Relaxed point defects in CaSiO3 (I4/mcm)

Each is one defect in a periodic cell, named by the atoms that it adds and removes. Nearby atoms may have rearranged, and its site needn't be the most stable one. Unless it was free, the lattice is the bulk crystal's, which may come from another functional.

Si in place of one O atom (Ca16O47Si17, charge +4), loosely relaxed in r2SCAN:
80
Lattice="-10.072 0 0 0 -10.072 0 -5.036 -5.036 7.1811" pbc="T T T"
O -3.664 -8.921 0.004
Si -7.458 -2.471 0
Si -2.524 -2.483 0.02
Si -4.998 -0.015 0.016
O -6.163 -3.652 0.062
O -6.123 -8.699 0.178
O -1.14 -3.611 0.18
Si -8.512 -5.97 0.465
O -7.927 -7.245 1.561
O -9.767 -5.38 1.605
O -4.951 -10.174 1.797
O -10.035 -10.11 1.774
Ca -7.568 -10.125 1.82
Ca -2.525 -10.081 1.789
Ca -5.01 -7.513 1.845
O -2.557 -7.515 1.772
O -5.04 -5.041 1.797
Ca -2.562 -5.05 1.823
Ca -10.029 -2.497 1.844
O -7.548 -2.52 1.801
Ca -5.003 -2.487 1.846
O -2.612 -2.429 1.798
Ca -10.222 -7.7 1.88
Ca -7.296 -4.785 2.169
O -6.396 -8.761 3.342
O -11.279 -3.873 3.355
Si -5.064 -10.059 3.539
O -11.395 -8.877 3.513
Si -2.505 -2.546 3.541
Si -7.548 -12.531 3.641
O -11.301 -11.392 3.585
O -8.808 -11.296 3.607
O -6.312 -11.301 3.589
Si -10.09 -10.087 3.568
O -3.838 -8.782 3.577
O -8.87 -8.748 3.58
Si -2.532 -7.571 3.567
O -11.267 -6.354 3.58
O -6.28 -6.301 3.579
O -3.739 -6.289 3.608
Si -4.974 -5.03 3.641
O -8.81 -3.764 3.578
O -3.747 -3.794 3.58
O -3.778 -11.332 3.743
Si -7.575 -7.533 3.72
Si -10.043 -5.062 3.696
O -6.228 -3.713 3.698
O -8.75 -6.243 3.767
Ca -12.542 -10.019 5.183
O -12.448 -12.796 5.331
Ca -10.034 -12.586 5.334
Ca -7.676 -10.073 5.295
O -5.241 -9.911 5.323
Ca -5.023 -7.512 5.34
Ca -12.583 -5.157 5.295
O -7.595 -12.571 5.396
Ca -5.045 -12.601 5.366
O -10.136 -10.038 5.391
O -7.442 -7.66 5.42
O -12.559 -7.623 5.392
Ca -10.084 -7.561 5.376
O -5.011 -5.074 5.394
Ca -7.517 -4.997 5.441
O -10.166 -4.932 5.411
Si -12.505 -12.898 7.009
Si -5.346 -9.998 6.997
O -13.694 -14.076 7.133
O -11.835 -11.152 7.134
O -6.532 -11.174 7.133
O -8.905 -6.392 7.068
O -6.168 -13.722 7.169
Si -7.605 -12.602 7.171
O -9.073 -11.44 7.158
Si -10.012 -9.971 7.178
O -13.661 -9.284 7.16
O -8.671 -8.909 7.176
O -13.954 -6.547 7.164
O -11.425 -6.162 7.17
O -6.397 -6.182 7.18
Si -5.045 -5.086 7.171

Si in place of one O atom (Ca16O47Si17, charge +6), loosely relaxed in r2SCAN:
80
Lattice="-10.072 0 0 0 -10.072 0 -5.036 -5.036 7.1811" pbc="T T T"
Si -2.709 -7.412 0.002
Si -10.016 -5.056 0.012
Si -5.082 -4.998 0.05
Si -7.529 -2.548 0.001
O -3.978 -1.327 0.039
O -1.284 -6.252 0.099
O -6.355 -6.197 0.089
O -6.251 -3.682 0.114
O -1.229 -3.638 0.106
Si -2.634 -2.509 0.104
O -1.514 -0.969 0.561
O -10.327 -9.07 0.703
O -7.648 -7.683 1.735
O -2.7 -7.473 1.691
Ca -9.99 -2.776 1.711
Ca -7.539 -10.071 1.785
O -5.346 -10.098 1.804
Ca -3.297 -10.131 1.815
Si -11.017 -10.039 1.754
Ca -5.143 -7.55 1.757
O -9.937 -5.035 1.793
Ca -7.523 -5.043 1.794
O -4.924 -5.042 1.792
Ca -2.512 -5.034 1.797
Ca -5.152 -2.543 1.84
O -7.645 -2.385 1.85
Ca -9.975 -7.285 1.883
O -2.698 -2.548 1.91
O -10.186 -10.963 2.736
O -11.597 -9.103 2.991
O -3.977 -8.762 3.534
Si -2.635 -7.574 3.472
O -11.287 -6.43 3.493
O -6.248 -6.4 3.474
Si -5.083 -5.085 3.534
O -6.36 -3.881 3.492
O -11.356 -3.81 3.48
O -8.921 -8.742 3.613
Si -7.53 -7.525 3.592
O -8.739 -6.253 3.611
O -3.764 -6.263 3.642
Si -10.014 -5.016 3.579
Si -2.711 -2.67 3.603
O -6.198 -11.464 3.682
O -3.772 -11.282 3.65
Si -5.185 -10.075 3.678
O -6.482 -8.911 3.684
O -8.841 -3.684 3.668
Si -7.469 -2.579 3.658
O -3.885 -3.813 3.79
Si -9.563 -10.161 4.014
O -8.472 -11.32 4.205
O -12.268 -12.314 5.147
Ca -12.392 -5.188 5.127
O -12.513 -7.698 5.255
Ca -5.05 -7.596 5.343
O -10.102 -5.07 5.336
Ca -10.049 -12.706 5.393
Ca -5.03 -12.48 5.396
Ca -12.679 -10.041 5.356
O -10.337 -9.984 5.39
O -5.073 -10.017 5.441
Ca -10.094 -7.512 5.421
Ca -7.642 -5.075 5.427
O -5.301 -5.123 5.355
O -7.476 -7.429 5.504
O -7.25 -12.885 5.636
Ca -7.362 -9.934 5.643
O -13.49 -13.875 6.579
Si -14.614 -4.935 6.732
O -8.921 -11.304 6.974
O -11.221 -13.724 7.114
Si -12.498 -12.533 7.109
O -13.871 -11.42 7.093
O -8.8 -8.853 7.139
O -11.514 -6.204 7.076
Si -10.208 -5.037 7.102
O -8.792 -13.922 7.178
O -13.783 -8.843 7.164
O -13.966 -6.345 7.156

Si in place of one O atom (Ca16O47Si17, charge -2), loosely relaxed in r2SCAN:
80
Lattice="-10.072 0 0 0 -10.072 0 -5.036 -5.036 7.1811" pbc="T T T"
Si -5.027 -10.067 0.002
O -6.202 -8.73 0.048
Si -5.052 -5.02 0.037
O -8.766 -3.876 0.039
O -1.205 -3.742 0.046
O -3.718 -3.837 0.155
O -6.252 -3.71 0.191
Si -9.957 -10.459 1.792
O -5.002 -10.092 1.792
Ca -7.473 -10.021 1.776
Ca -2.501 -10.037 1.783
Ca -10.074 -7.707 1.792
Ca -5.041 -7.584 1.795
O -7.584 -7.5 1.794
O -2.57 -7.489 1.79
O -10.049 -5.198 1.796
O -5.023 -5.228 1.798
Ca -7.569 -5.061 1.782
Ca -2.522 -5.068 1.806
Ca -10.094 -2.842 1.809
Ca -5.039 -2.478 1.79
O -7.656 -2.406 1.793
O -2.443 -2.377 1.786
O -6.376 -3.839 3.406
O -3.837 -3.696 3.427
Si -5.045 -5.021 3.549
O -11.407 -3.891 3.518
Si -12.57 -12.563 3.601
Si -7.59 -12.544 3.592
O -6.218 -11.395 3.573
O -3.726 -11.248 3.63
Si -5.04 -10.069 3.581
O -11.494 -8.863 3.616
O -6.38 -8.885 3.553
O -3.899 -8.717 3.588
Si -12.595 -7.568 3.633
Si -7.587 -7.556 3.629
O -11.254 -6.385 3.637
Si -10.079 -5.087 3.596
O -8.895 -3.727 3.58
O -8.907 -8.631 3.699
O -6.238 -6.381 3.662
O -8.718 -6.187 3.667
O -3.694 -6.225 3.696
Si -10.089 -10.036 3.791
O -11.324 -11.431 3.951
O -8.711 -11.283 4
Ca -7.579 -4.982 5.323
O -5.073 -4.828 5.266
O -12.648 -12.726 5.36
O -7.451 -12.717 5.356
Ca -10.064 -12.635 5.408
Ca -5.031 -12.557 5.352
Ca -12.619 -10.074 5.391
Ca -7.543 -10.034 5.447
O -5.071 -10.037 5.378
O -12.473 -7.703 5.416
O -7.608 -7.702 5.416
Ca -5.09 -7.608 5.358
Ca -10.082 -7.514 5.43
Ca -12.576 -5.029 5.376
O -10.107 -4.997 5.389
O -10.124 -9.866 5.493
O -13.875 -6.39 6.752
O -6.423 -6.232 6.8
Si -5.06 -5.017 6.97
O -13.731 -13.878 7.076
O -6.25 -13.701 7.13
Si -12.61 -12.602 7.136
Si -7.547 -12.591 7.141
O -13.928 -11.4 7.095
O -8.887 -11.403 7.073
O -11.422 -11.27 7.108
O -6.39 -11.24 7.143
O -8.903 -6.361 7.146
O -8.752 -13.916 7.171
Si -5.045 -10.119 7.174
Si -12.635 -7.528 7.17
Si -7.537 -7.514 7.168
O -11.395 -6.214 7.177

Si in place of one O atom (Ca16O47Si17, charge +3, atomic moments summing to 0.6 μB), loosely relaxed in r2SCAN:
80
Lattice="-10.072 0 0 0 -10.072 0 -5.036 -5.036 7.1811" pbc="T T T"
O -6.67 -6.017 0.038
Si -5.044 -4.972 0.001
O -8.524 -4.153 0.049
Si -7.485 -2.53 0.003
O -6.104 -3.592 0.06
O -6.161 -8.681 0.168
O -1.126 -3.642 0.167
Si -8.51 -5.964 0.482
O -7.858 -7.191 1.737
O -4.967 -10.179 1.776
O -10.052 -10.131 1.765
Ca -7.567 -10.133 1.804
Ca -2.538 -10.094 1.767
Ca -5.043 -7.499 1.832
O -2.573 -7.526 1.765
O -9.717 -5.339 1.753
O -5.018 -5.017 1.828
Ca -2.573 -5.049 1.808
Ca -10.016 -2.53 1.831
O -7.527 -2.502 1.829
Ca -5 -2.487 1.837
O -2.617 -2.446 1.776
Ca -10.221 -7.706 1.864
Ca -7.281 -4.771 2.192
O -6.395 -8.764 3.324
O -11.282 -3.876 3.336
Si -5.073 -10.048 3.521
O -11.412 -8.894 3.492
Si -2.493 -2.555 3.526
Si -7.546 -12.522 3.647
O -11.301 -11.402 3.561
O -8.81 -11.291 3.604
O -6.309 -11.291 3.605
Si -10.097 -10.092 3.558
O -8.891 -8.755 3.56
O -3.846 -8.783 3.555
Si -2.536 -7.578 3.561
Si -7.59 -7.514 3.64
O -11.272 -6.375 3.567
O -6.26 -6.28 3.614
O -3.733 -6.29 3.609
Si -10.028 -5.076 3.637
Si -4.964 -5.029 3.647
O -3.736 -3.79 3.597
O -8.794 -3.746 3.609
O -3.776 -11.329 3.723
O -6.213 -3.698 3.721
O -8.752 -6.24 3.861
Ca -12.55 -10.033 5.185
O -12.428 -12.773 5.312
Ca -10.039 -12.601 5.328
Ca -7.694 -10.059 5.29
O -5.222 -9.897 5.301
Ca -5.042 -7.515 5.332
Ca -12.572 -5.166 5.298
O -7.59 -12.553 5.403
Ca -5.039 -12.601 5.37
O -10.154 -10.046 5.371
O -7.437 -7.692 5.392
O -12.565 -7.641 5.375
Ca -10.085 -7.568 5.369
O -4.989 -5.065 5.404
Ca -7.519 -5 5.443
O -10.2 -4.921 5.392
Si -12.555 -12.873 6.987
Si -5.344 -10.042 6.964
O -8.916 -6.401 7.048
O -13.707 -14.088 7.167
O -8.722 -13.964 7.168
O -6.182 -13.734 7.167
Si -7.629 -12.601 7.17
O -9.082 -11.454 7.158
O -6.548 -11.188 7.153
O -8.675 -8.945 7.161
Si -7.574 -7.549 7.168
O -13.966 -6.561 7.163
O -11.458 -6.16 7.157
O -6.405 -6.204 7.159
Si -10.066 -5.057 7.168
Si -5.044 -5.107 7.172

Si in place of one O atom (Ca16O47Si17, charge +1, atomic moments summing to 0.5 μB), loosely relaxed in r2SCAN:
80
Lattice="-10.072 0 0 0 -10.072 0 -5.036 -5.036 7.1811" pbc="T T T"
O -3.674 -8.973 0.024
O -8.714 -8.9 0.043
Si -7.494 -7.55 0.046
Si -5.012 -5.047 0.008
O -6.031 -3.62 0.036
Si -7.452 -2.574 0.019
O -8.885 -1.443 0.021
Si -10.073 -0.009 0.01
O -6.192 -8.703 0.128
O -6.407 -6.107 0.062
O -8.454 -4.025 0.106
O -1.16 -3.601 0.153
Si -8.937 -5.738 0.266
Ca -7.584 -10.126 1.745
O -4.952 -10.213 1.76
O -10.104 -10.11 1.758
Ca -2.525 -10.093 1.784
Ca -5.043 -7.514 1.83
O -2.548 -7.48 1.778
Ca -9.978 -2.608 1.815
O -7.471 -2.538 1.825
Ca -5.001 -2.528 1.842
O -2.627 -2.454 1.789
Ca -10.115 -7.647 1.862
O -7.607 -7.392 1.857
O -9.809 -5.237 1.901
O -4.952 -5.039 1.855
Ca -2.525 -5.03 1.875
Ca -7.302 -4.958 2.083
O -6.38 -8.852 3.281
O -11.323 -11.382 3.544
O -8.835 -11.339 3.522
Si -10.121 -10.101 3.525
Si -5.093 -10.046 3.491
O -11.409 -8.881 3.501
O -8.893 -8.798 3.546
O -11.303 -3.832 3.453
Si -7.531 -12.589 3.613
O -6.3 -11.353 3.605
O -3.851 -8.752 3.553
Si -7.53 -7.57 3.598
Si -2.517 -7.564 3.584
O -11.255 -6.376 3.624
Si -9.995 -5.091 3.627
Si -4.956 -5.035 3.649
O -8.768 -3.777 3.589
O -3.749 -3.749 3.634
Si -12.573 -2.522 3.58
O -3.789 -11.28 3.732
O -6.188 -6.324 3.665
O -3.679 -6.245 3.671
O -6.225 -3.776 3.687
O -8.71 -6.295 3.849
Ca -7.806 -10.098 5.158
O -5.394 -9.782 5.182
Ca -10.096 -12.617 5.326
Ca -12.513 -10.066 5.264
O -10.122 -10.076 5.333
O -12.481 -12.664 5.388
O -7.624 -12.61 5.369
Ca -4.967 -12.629 5.386
O -7.424 -7.744 5.368
O -12.556 -7.649 5.397
Ca -10.071 -7.591 5.353
Ca -4.985 -7.468 5.379
Ca -12.549 -5.045 5.396
Ca -7.518 -5.012 5.414
O -4.961 -5.016 5.43
O -10.135 -4.938 5.394
Si -5.661 -10.045 6.743
O -8.913 -6.438 7.033
O -9.087 -11.546 7.14
O -6.784 -11.134 7.056
O -6.405 -6.182 7.129
O -6.206 -13.68 7.17
Si -7.672 -12.616 7.158
O -8.643 -9.006 7.15
Si -7.587 -7.555 7.151
O -11.426 -6.191 7.152
Si -10.072 -5.058 7.169

Si in place of one O atom (Ca16O47Si17, charge +5, atomic moments summing to 0.5 μB), loosely relaxed in r2SCAN:
80
Lattice="-10.072 0 0 0 -10.072 0 -5.036 -5.036 7.1811" pbc="T T T"
Si -4.972 -10.076 0.048
O -3.647 -8.911 0.024
Si -4.936 -4.904 0.004
O -3.624 -3.85 0.018
Si -2.522 -2.455 0.049
Si -7.42 -2.416 0.005
O -6.368 -1.103 0.014
O -1.355 -1.13 0.02
O -6.183 -3.664 0.066
O -6.095 -8.698 0.199
O -1.145 -3.579 0.201
Si -8.485 -5.966 0.441
O -8 -7.28 1.44
O -9.794 -5.478 1.448
O -4.933 -10.16 1.819
O -10.021 -10.098 1.782
Ca -7.57 -10.108 1.839
Ca -2.516 -10.07 1.802
O -2.541 -7.503 1.782
O -5.056 -5.057 1.784
Ca -2.552 -5.052 1.837
O -7.573 -2.537 1.784
O -2.603 -2.411 1.819
Ca -10.225 -7.707 1.912
Ca -4.987 -7.522 1.856
Ca -10.04 -2.472 1.857
Ca -4.998 -2.481 1.854
Ca -7.311 -4.794 2.169
O -6.396 -8.756 3.363
O -11.275 -3.878 3.367
O -11.38 -8.863 3.523
Si -7.557 -12.536 3.633
O -11.298 -11.383 3.605
O -8.81 -11.298 3.608
O -6.316 -11.315 3.566
Si -10.081 -10.081 3.574
Si -5.06 -10.065 3.551
O -3.828 -8.78 3.602
O -8.853 -8.738 3.594
Si -2.526 -7.564 3.574
O -11.255 -6.336 3.593
O -6.292 -6.316 3.562
O -3.742 -6.291 3.606
Si -4.981 -5.039 3.633
O -8.832 -3.775 3.561
O -3.761 -3.797 3.561
Si -2.511 -2.541 3.551
O -8.752 -6.237 3.732
O -6.245 -3.727 3.68
O -3.781 -11.334 3.765
Si -7.563 -7.537 3.782
Si -10.053 -5.048 3.778
Ca -12.512 -9.995 5.157
O -12.464 -12.827 5.329
Ca -10.036 -12.561 5.35
Ca -5.077 -12.632 5.322
Ca -7.681 -10.086 5.289
O -5.276 -9.941 5.326
Ca -5.005 -7.516 5.348
Ca -12.601 -5.162 5.285
O -7.604 -12.59 5.385
O -10.119 -10.021 5.404
O -12.538 -7.601 5.404
Ca -10.075 -7.558 5.388
O -5.032 -5.085 5.384
O -10.153 -4.923 5.449
O -7.439 -7.64 5.452
Ca -7.511 -4.994 5.455
Si -12.478 -12.949 6.998
Si -5.392 -9.959 6.996
O -13.712 -9.39 7.05
O -13.688 -14.096 7.098
O -11.905 -11.192 7.053
O -6.534 -11.174 7.097
O -8.899 -6.381 7.085
O -6.152 -13.708 7.17
Si -7.594 -12.6 7.172
O -9.065 -11.426 7.161
O -13.945 -6.552 7.162
Si -5.044 -5.078 7.172

Si in place of one O atom (Ca16O47Si17, charge -1, atomic moments summing to 0.5 μB), loosely relaxed in r2SCAN:
80
Lattice="-10.072 0 0 0 -10.072 0 -5.036 -5.036 7.1811" pbc="T T T"
O -6.21 -8.731 0.038
Si -5.049 -5.016 0.043
O -8.767 -3.882 0.038
O -1.21 -3.754 0.035
O -6.355 -1.181 0.001
O -3.722 -3.824 0.17
O -6.256 -3.706 0.189
Si -10.062 -10.545 1.794
O -5.029 -10.074 1.793
Ca -7.492 -10.021 1.797
Ca -2.591 -10.021 1.783
Ca -10.08 -7.669 1.788
Ca -5.042 -7.577 1.795
O -7.557 -7.485 1.794
O -2.557 -7.495 1.788
O -10.052 -5.225 1.796
O -5.037 -5.227 1.797
Ca -7.559 -5.068 1.784
Ca -2.526 -5.076 1.804
Ca -10.082 -2.928 1.802
Ca -5.038 -2.474 1.789
O -7.686 -2.382 1.791
O -2.418 -2.368 1.789
O -6.369 -3.824 3.411
O -3.829 -3.698 3.407
Si -5.038 -5.017 3.544
O -11.398 -3.893 3.523
Si -12.569 -12.569 3.596
Si -7.584 -12.552 3.589
O -6.224 -11.386 3.569
O -3.73 -11.25 3.613
Si -5.046 -10.064 3.587
O -11.475 -8.868 3.593
O -6.374 -8.876 3.561
O -8.882 -8.663 3.634
O -3.885 -8.724 3.58
Si -12.593 -7.565 3.63
Si -7.574 -7.548 3.628
O -11.256 -6.39 3.644
Si -10.076 -5.098 3.609
O -8.884 -3.742 3.581
O -6.237 -6.365 3.683
O -8.728 -6.207 3.669
O -3.697 -6.228 3.689
Si -10.08 -10.011 3.809
O -11.327 -11.418 3.946
O -8.704 -11.265 3.935
Ca -5.037 -12.543 5.328
Ca -7.578 -4.988 5.327
O -5.042 -4.814 5.266
O -12.671 -12.742 5.363
O -7.47 -12.705 5.358
Ca -10.057 -12.63 5.401
Ca -12.623 -10.073 5.389
Ca -7.542 -10.037 5.448
O -5.064 -10.041 5.374
O -12.485 -7.699 5.411
O -7.624 -7.692 5.416
Ca -5.075 -7.6 5.372
Ca -10.073 -7.504 5.44
Ca -12.569 -5.037 5.373
O -10.101 -5.003 5.393
O -10.097 -9.851 5.493
O -13.863 -6.371 6.8
O -6.409 -6.224 6.831
Si -5.039 -4.983 6.954
O -6.247 -13.717 7.14
Si -12.602 -12.598 7.137
Si -7.549 -12.587 7.141
O -13.928 -11.413 7.093
O -8.88 -11.392 7.078
O -11.415 -11.267 7.087
O -6.383 -11.254 7.134
Si -10.073 -15.098 7.179
O -13.73 -13.896 7.152
O -8.756 -13.907 7.176
Si -5.043 -10.132 7.161
Si -12.626 -7.533 7.171
Si -7.535 -7.516 7.177
O -8.893 -6.345 7.168

Si in place of one Ca atom (Ca15O48Si17, charge +2), loosely relaxed in r2SCAN:
80
Lattice="-10.072 0 0 0 -10.072 0 -5.036 -5.036 7.1811" pbc="T T T"
Si -7.601 -7.555 0.022
Si -10.073 -5.08 0.023
O -3.72 -3.87 0.023
O -6.215 -3.7 0.049
O -3.872 -1.357 0.008
O -6.384 -1.202 0.024
O -8.651 -8.969 0.103
Si -2.563 -7.451 0.056
O -1.417 -6.124 0.1
Si -9.972 -0.046 0.051
O -0.948 -8.495 0.703
Ca -2.639 -10.19 1.718
Ca -5.12 -7.579 1.743
Ca -7.541 -5.021 1.69
Ca -10.094 -2.597 1.739
O -9.967 -10.37 1.84
Ca -7.523 -10.105 1.815
O -5.021 -10.076 1.806
O -7.422 -7.428 1.76
O -2.831 -7.445 1.831
O -5.012 -5.148 1.788
Ca -2.549 -5.006 1.817
O -9.951 -4.904 1.762
O -7.664 -2.494 1.789
Ca -5.058 -2.537 1.789
O -2.518 -2.504 1.805
Si -10.553 -8.051 2.308
O -9.157 -8.519 3.173
O -11.051 -6.657 3.166
O -11.528 -9.011 3.28
Si -7.529 -7.453 3.511
Si -9.972 -5.005 3.513
O -6.423 -3.905 3.488
O -3.913 -3.665 3.548
O -6.184 -11.469 3.551
O -3.662 -11.217 3.628
Si -10.062 -10.316 3.597
Si -5.086 -10.097 3.607
O -6.531 -8.931 3.564
Si -2.75 -7.541 3.589
O -8.619 -6.095 3.554
Si -5.058 -5.006 3.598
O -11.452 -4.016 3.568
Si -2.544 -2.569 3.607
Si -7.524 -2.542 3.601
O -11.209 -11.558 3.671
O -3.997 -8.693 3.666
O -6.128 -6.403 3.685
O -8.924 -3.607 3.685
O -8.631 -11.213 3.763
O -3.658 -6.113 3.761
O -10.107 -9.888 5.256
O -12.407 -7.588 5.258
O -7.666 -7.606 5.326
O -10.126 -5.149 5.326
O -12.625 -12.691 5.389
Ca -10.106 -12.684 5.443
Ca -4.999 -12.55 5.411
Ca -12.608 -10.084 5.371
O -5.134 -10.102 5.388
Ca -5.12 -7.588 5.436
Ca -10.057 -7.537 5.412
Ca -7.549 -5.03 5.355
O -7.331 -12.698 5.501
Ca -7.531 -10.061 5.461
Ca -12.577 -5.018 5.463
O -5.138 -4.814 5.497
O -8.94 -11.402 7.015
O -11.409 -11.237 7.049
O -13.922 -6.42 7.023
O -8.646 -13.964 7.144
O -13.931 -11.411 7.133
O -13.753 -8.889 7.054
O -6.406 -6.121 7.146
O -11.205 -13.79 7.171
Si -10.09 -10.076 7.175
O -6.233 -8.679 7.168
Si -12.59 -7.572 7.174
Si -7.582 -7.566 7.175
Si -10.082 -5.063 7.176

Si in place of one Ca atom (Ca15O48Si17, charge +1, atomic moments summing to 0.6 μB), loosely relaxed in r2SCAN:
80
Lattice="-10.072 0 0 0 -10.072 0 -5.036 -5.036 7.1811" pbc="T T T"
Si -10.074 -10.048 0.018
O -8.735 -8.904 0.041
O -6.24 -8.769 0.007
Si -7.614 -7.557 0.029
Si -2.493 -7.555 0.016
O -1.349 -6.217 0.036
Si -10.075 -5.096 0.032
Si -5.044 -5.056 0.003
O -3.732 -3.857 0.017
O -1.216 -3.721 0.005
Si -7.574 -2.527 0.001
O -3.852 -1.335 0.005
O -6.375 -1.214 0.014
O -6.238 -3.721 0.083
O -1.215 -8.77 0.192
Ca -2.588 -10.14 1.708
Ca -5.082 -7.578 1.735
Ca -7.554 -5.035 1.713
Ca -10.095 -2.565 1.734
O -9.992 -10.26 1.818
Ca -7.56 -10.083 1.78
O -5.03 -10.081 1.799
O -7.465 -7.47 1.781
O -2.701 -7.471 1.815
O -4.99 -5.153 1.794
O -9.991 -4.951 1.784
Ca -2.527 -5.043 1.781
O -7.668 -2.469 1.791
Ca -5.052 -2.532 1.791
O -2.524 -2.509 1.797
Si -10.338 -7.816 2.473
O -11.422 -8.904 3.278
O -9.08 -8.539 3.413
O -11.059 -6.562 3.42
O -6.432 -3.914 3.467
O -11.228 -11.505 3.635
O -6.182 -11.472 3.555
O -3.661 -11.215 3.607
Si -10.072 -10.257 3.595
Si -5.076 -10.103 3.597
O -6.497 -8.949 3.564
O -3.95 -8.708 3.631
Si -2.702 -7.553 3.593
Si -7.508 -7.482 3.551
O -8.621 -6.101 3.581
Si -9.999 -4.988 3.554
Si -5.052 -5.022 3.599
O -11.466 -3.979 3.566
O -3.918 -3.664 3.551
Si -2.549 -2.559 3.596
Si -7.541 -2.533 3.598
O -8.654 -11.18 3.72
O -6.124 -6.431 3.655
O -3.628 -6.137 3.72
O -8.949 -3.603 3.652
O -10.153 -9.924 5.3
O -12.446 -7.639 5.299
O -12.612 -12.663 5.377
O -7.426 -12.669 5.404
Ca -10.107 -12.645 5.441
Ca -5.027 -12.58 5.443
Ca -12.625 -10.107 5.402
O -5.106 -10.09 5.378
O -7.621 -7.612 5.352
Ca -5.091 -7.591 5.439
O -10.127 -5.099 5.355
Ca -7.539 -5.02 5.394
O -5.112 -4.904 5.404
Ca -7.529 -10.087 5.454
Ca -10.058 -7.54 5.504
Ca -12.604 -5.014 5.452
O -8.89 -11.402 7.039
O -13.921 -6.373 7.038
O -8.763 -13.929 7.141
O -13.882 -11.364 7.11
O -11.385 -11.27 7.1
O -13.789 -8.868 7.103
O -6.374 -6.244 7.137
Si -7.565 -7.573 7.176
Si -10.092 -5.047 7.179
